Crystal record: SrAu2SnSeS3 (P1)

This crystal was modelled from SrAu2SnSe4 (I222; itself a constructed crystal) by replacing 75% of the Se by S in an ordered pattern.

How was it computed?
PBEsol: plane-wave DFT (GPAW), gave the structure
HSE06: hybrid DFT (VASP), at the PBEsol geometry
PET-MAD-S 1.6: machine-learned potential, relaxed for itself

Computing times, on virtual CPUs of a shared Intel Xeon server
Method | k-points | One run
PBEsol (GPAW) | 5×5×5 | 7 min on 2 CPUs
r2SCAN (VASP) | 5×5×5 | not given
MVS (VASP) | 5×5×5 | not given
r2SCANh (VASP) | 3×3×3 | not given
HSE06 (VASP) | 3×3×3 | not given
PET-MAD-S 1.6 | n/a | under 1 s on 1 CPU
One run is the wall time to compute the 8-atom cell from scratch, at fixed geometry with those k-points, plus any analysis of its bands, orbitals and charges, which differs between methods.

A machine-learned potential finds that this structure, once disturbed, distorts and gains at least 11 meV per atom. The formation energy's elemental references include the S8 molecule.

What does the calculation predict?
Property | PBEsol | HSE06 | PET-MAD-S 1.6
Band gap (eV) | 0.70 | 1.48 | n/a
Formation energy (eV/atom) | −0.678 | n/a | −0.814
Volume per atom (Å³) | 25.29 | n/a | 26.68
Bulk modulus (GPa) | n/a | n/a | 25

In PBEsol the gap is indirect; the valence edge is mainly Au d and Au s.

What is known of its stability?
At 0 K, PET-MAD-S 1.6 finds a vibration that is very soft or unstable.

Where are the atoms?
data_SrAu2SnSeS3
_symmetry_space_group_name_H-M 'P1'
_symmetry_Int_Tables_number 1
_cell_length_a 6.272
_cell_length_b 6.349
_cell_length_c 6.534
_cell_angle_alpha 106.65
_cell_angle_beta 102.48
_cell_angle_gamma 117.24
loop_
_atom_site_label
_atom_site_fract_x
_atom_site_fract_y
_atom_site_fract_z
S1 0.0245 0.8987 0.5201
S2 0.6227 0.1053 0.1405
S3 0.3818 0.5138 0.4691
Se1 0.9612 0.4706 0.8711
Sr1 0.0373 0.0283 0.0109
Sn1 0.9931 0.4946 0.4935
Au1 0.4808 0.1777 0.6892
Au2 0.4987 0.8109 0.3056